Relaxed surfaces of LiSbGe2Te4 (R3m)

Miller indices refer to the conventional cell with roughly a = 4.2 Å, c = 42.4 Å. A slab's termination, or an adsorbate's site, needn't be the most stable one. Unless it was free, the lattice is the bulk crystal's, which may come from another functional.

A (11-20) slab (10 Ge, 5 Li, 5 Sb and 20 Te atoms), relaxed in r2SCAN+rVV10 with the first 8 atoms held:
40
Lattice="7.3278 0 0 2.4426 14.1586 0 0 0 22.7414" pbc="T T F"
Li 7.328 0.071 11.371
Te 4.885 1.699 11.371
Sb 2.443 3.581 11.371
Te 7.328 5.39 11.371
Ge 4.885 7.376 11.371
Te 2.443 8.864 11.371
Ge 7.328 10.87 11.371
Te 4.885 12.362 11.371
Te 5.113 1.64 7.063
Te 7.401 5.362 7.142
Sb 2.317 3.729 7.196
Te 2.46 8.795 7.248
Te 4.818 12.293 7.228
Ge 4.634 7.38 7.298
Ge 7.048 10.882 7.377
Li 9.728 14.126 7.43
Li 6.222 14.113 8.904
Sb 6.112 3.349 9.055
Te 1.439 1.769 9.155
Te 3.73 5.361 9.173
Ge 8.474 7.155 9.183
Te 6.116 8.832 9.212
Ge 3.604 10.708 9.222
Te 8.576 12.273 9.275
Te 6.116 8.832 13.529
Ge 3.604 10.708 13.519
Te 8.576 12.273 13.467
Te 1.439 1.769 13.586
Te 3.73 5.361 13.568
Ge 8.474 7.155 13.558
Sb 6.112 3.349 13.687
Li 6.222 14.113 13.838
Li 9.728 14.126 15.311
Ge 4.634 7.38 15.443
Ge 7.048 10.882 15.364
Sb 2.317 3.729 15.546
Te 2.46 8.795 15.493
Te 4.818 12.293 15.514
Te 7.401 5.362 15.6
Te 5.113 1.64 15.678

A (0 1 -1 11) slab (16 Ge, 8 Li, 8 Sb and 32 Te atoms), relaxed in r2SCAN+rVV10 with the first 22 atoms held:
64
Lattice="8.4614 0 0 2.1153 19.5178 0 0 0 24.9114" pbc="T T F"
Te 4.231 3.91 10.801
Te 8.461 3.91 10.801
Ge 2.115 6.191 11.282
Ge 6.346 6.191 11.282
Te 4.231 8.112 11.42
Te 8.461 8.112 11.42
Ge 2.115 10.407 11.915
Ge 6.346 10.407 11.915
Te 4.231 12.33 12.056
Te 8.461 12.33 12.056
Li 2.115 14.526 12.456
Li 6.346 14.526 12.456
Te 4.231 16.547 12.69
Te 8.461 16.547 12.69
Sb 2.115 18.753 13.1
Sb 6.346 18.753 13.1
Te 2.115 1.388 13.459
Te 6.346 1.388 13.459
Ge 4.231 3.669 13.939
Ge 8.461 3.669 13.939
Te 2.115 5.59 14.078
Te 6.346 5.59 14.078
Li 8.47 0.565 7.436
Te 2.18 2.132 7.353
Te 6.298 2.135 7.352
Sb 8.454 4.435 7.986
Sb 4.233 4.684 8.031
Te 6.386 6.551 8.249
Te 2.095 6.552 8.264
Ge 4.196 8.898 8.777
Ge 8.451 8.942 8.791
Te 2.118 10.685 8.853
Te 6.334 10.675 8.951
Ge 4.201 13.032 9.388
Ge 8.456 13.032 9.387
Te 2.113 14.869 9.567
Te 6.343 14.858 9.564
Li 4.258 16.859 9.674
Li 8.436 16.858 9.672
Te 2.11 18.908 9.919
Te 6.346 18.989 10.027
Sb 2.144 1.681 10.101
Sb 6.333 1.673 10.098
Ge 4.219 8.038 14.627
Ge 8.491 8.034 14.629
Te 2.122 9.875 14.804
Te 6.358 9.901 14.881
Li 4.195 12.145 14.889
Li 8.505 12.138 14.886
Te 2.098 13.993 15.358
Te 6.327 13.968 15.353
Sb 4.29 16.114 15.529
Sb 8.476 16.126 15.528
Te 2.098 18.317 15.991
Te 6.335 18.302 16.084
Ge 2.179 1.116 16.186
Ge 6.385 1.091 16.177
Te 4.227 2.992 16.637
Te 8.475 2.984 16.622
Ge 2.161 5.356 16.856
Ge 6.382 5.472 16.877
Te 4.23 7.198 17.333
Te 8.499 7.2 17.335
Li 6.368 8.928 17.402

A (01-18) slab (8 Ge, 4 Li, 4 Sb and 16 Te atoms), relaxed in r2SCAN+rVV10 with the first 16 atoms held:
32
Lattice="4.2307 0 0 0 17.2025 0 0 0 23.5353" pbc="T T F"
Te 2.115 2.44 10.204
Te 2.115 6.706 10.181
Li 0 8.937 10.236
Te 2.115 10.971 10.156
Sb 0 13.214 10.219
Te 2.115 15.396 10.242
Ge 0 4.784 10.338
Ge 0 0.521 10.364
Te 0 0.359 13.22
Te 0 4.625 13.196
Te 0 8.89 13.171
Sb 2.115 11.133 13.235
Li 2.115 6.857 13.252
Te 0 13.315 13.257
Ge 2.115 2.704 13.354
Ge 2.115 15.643 13.38
Te 0 0.359 7.343
Te 0 4.579 7.293
Li 2.115 11.097 7.276
Te 0 13.071 7.328
Ge 2.115 2.835 7.44
Ge 2.115 7.049 7.421
Te 0 8.859 7.386
Sb 2.115 15.546 7.372
Ge 0 0.63 16.024
Li 0 4.831 15.997
Ge 0 13.459 16.03
Te 2.115 6.755 16.144
Sb 0 8.903 16.068
Te 2.115 2.471 16.186
Te 2.115 15.386 16.158
Te 2.115 11.144 16.253

A (01-15) slab (16 Ge, 8 Li, 8 Sb and 32 Te atoms), relaxed in r2SCAN+rVV10 with the first 24 atoms held:
64
Lattice="8.4614 0 0 2.1153 15.4193 0 0 0 27.7373" pbc="T T F"
Li 4.231 8.23 11.357
Li 8.461 8.23 11.357
Te 2.115 6.031 11.739
Te 6.346 6.031 11.739
Ge 4.231 4.177 12.269
Ge 8.461 4.177 12.269
Te 2.115 1.852 12.597
Te 6.346 1.852 12.597
Ge 0 0.001 13.128
Ge 4.231 0.001 13.128
Te 4.231 13.114 13.464
Te 8.461 13.114 13.464
Sb 2.115 10.969 13.869
Sb 6.346 10.969 13.869
Te 4.231 8.757 14.245
Te 8.461 8.757 14.245
Li 2.115 6.779 14.722
Li 6.346 6.779 14.722
Te 4.231 4.58 15.103
Te 8.461 4.58 15.103
Ge 2.115 2.726 15.634
Ge 6.346 2.726 15.634
Te 4.231 0.401 15.961
Te 8.461 0.401 15.961
Sb 6.35 13.576 7.345
Te 8.446 11.748 7.59
Te 4.225 11.784 7.579
Li 6.322 9.824 8.145
Li 2.122 9.334 8.288
Te 4.263 7.554 8.553
Te 8.437 7.555 8.553
Ge 2.115 5.816 8.975
Ge 6.349 5.761 8.996
Te 4.231 3.349 9.321
Te 8.464 3.366 9.323
Ge 2.103 1.665 9.807
Ge 6.359 1.669 9.804
Te 6.349 14.559 10.044
Te 2.114 14.605 10.194
Sb 4.15 12.508 10.471
Sb 8.536 12.496 10.473
Te 2.116 10.27 10.984
Te 6.349 10.218 11.1
Ge 4.161 13.939 16.551
Ge 8.53 13.934 16.551
Te 2.116 11.663 16.94
Te 6.342 11.604 17.001
Sb 4.312 9.398 17.33
Sb 8.382 9.4 17.306
Te 6.352 7.282 17.632
Li 4.297 5.197 17.849
Li 8.379 5.168 17.866
Te 2.11 7.197 17.859
Te 2.138 3.069 18.45
Te 6.321 3.072 18.446
Ge 8.462 1.258 18.625
Ge 4.186 1.154 18.671
Te 4.221 14.327 19.328
Te 8.475 14.302 19.336
Ge 2.077 12.181 19.642
Ge 6.34 12.587 19.58
Te 4.244 10.093 20.266
Te 8.46 10.123 20.259
Sb 2.115 8.308 20.516

A (12-38) slab (16 Ge, 8 Li, 8 Sb and 32 Te atoms), relaxed in r2SCAN+rVV10 with the first 32 atoms held:
64
Lattice="11.1934 0 0 3.1981 14.6322 0 0 0 23.7526" pbc="T T F"
Te 11.193 0.013 9.82
Sb 8.795 1.951 9.848
Te 12.792 7.412 9.842
Te 7.995 11.03 9.831
Te 6.396 3.818 9.858
Ge 3.998 5.855 9.913
Ge 10.394 9.469 9.901
Li 5.597 12.954 9.856
Sb 4.797 1.601 11.188
Te 2.399 3.468 11.198
Te 8.795 7.063 11.182
Ge 6.396 9.12 11.241
Te 3.998 10.68 11.171
Li 12.792 12.604 11.196
Te 10.394 14.296 11.16
Ge 11.193 5.506 11.253
Sb 0.8 1.252 12.528
Te 9.594 3.119 12.538
Te 4.797 6.713 12.522
Te 11.193 10.331 12.511
Li 8.795 12.255 12.536
Te 6.396 13.946 12.5
Ge 7.196 5.156 12.593
Ge 2.399 8.77 12.581
Te 13.592 13.597 13.84
Sb 7.995 0.902 13.868
Te 5.597 2.769 13.878
Ge 3.198 4.807 13.933
Te 11.993 6.364 13.862
Ge 9.594 8.421 13.921
Te 7.196 9.981 13.851
Li 4.797 11.905 13.876
Te 8.329 1.01 7.181
Sb 5.556 2.739 7.344
Te 3.297 4.623 7.278
Te 9.604 8.166 7.278
Ge 11.729 6.539 7.442
Te 4.76 11.861 7.385
Ge 6.845 10.118 7.502
Li 13.327 13.513 7.458
Te 4.233 0.479 8.384
Li 10.007 13.678 8.378
Sb 1.604 2.686 8.509
Te 10.445 4.316 8.47
Te 5.597 7.814 8.464
Ge 8.004 6.433 8.585
Ge 3.152 10.027 8.619
Te 11.953 11.424 8.665
Ge 5.349 7.815 15.041
Ge 10.148 4.037 15.114
Li 11.73 11.203 15.118
Te 9.726 13.253 15.137
Sb 3.967 0.032 15.227
Te 7.983 5.92 15.16
Te 3.171 9.553 15.189
Te 1.603 2.243 15.32
Ge 6.254 4.102 16.23
Ge 12.581 7.733 16.249
Li 8.095 11.214 16.191
Sb 11.094 0.25 16.341
Te 4.009 5.601 16.427
Te 8.789 1.986 16.536
Te 10.343 9.23 16.47
Te 5.707 12.687 16.499
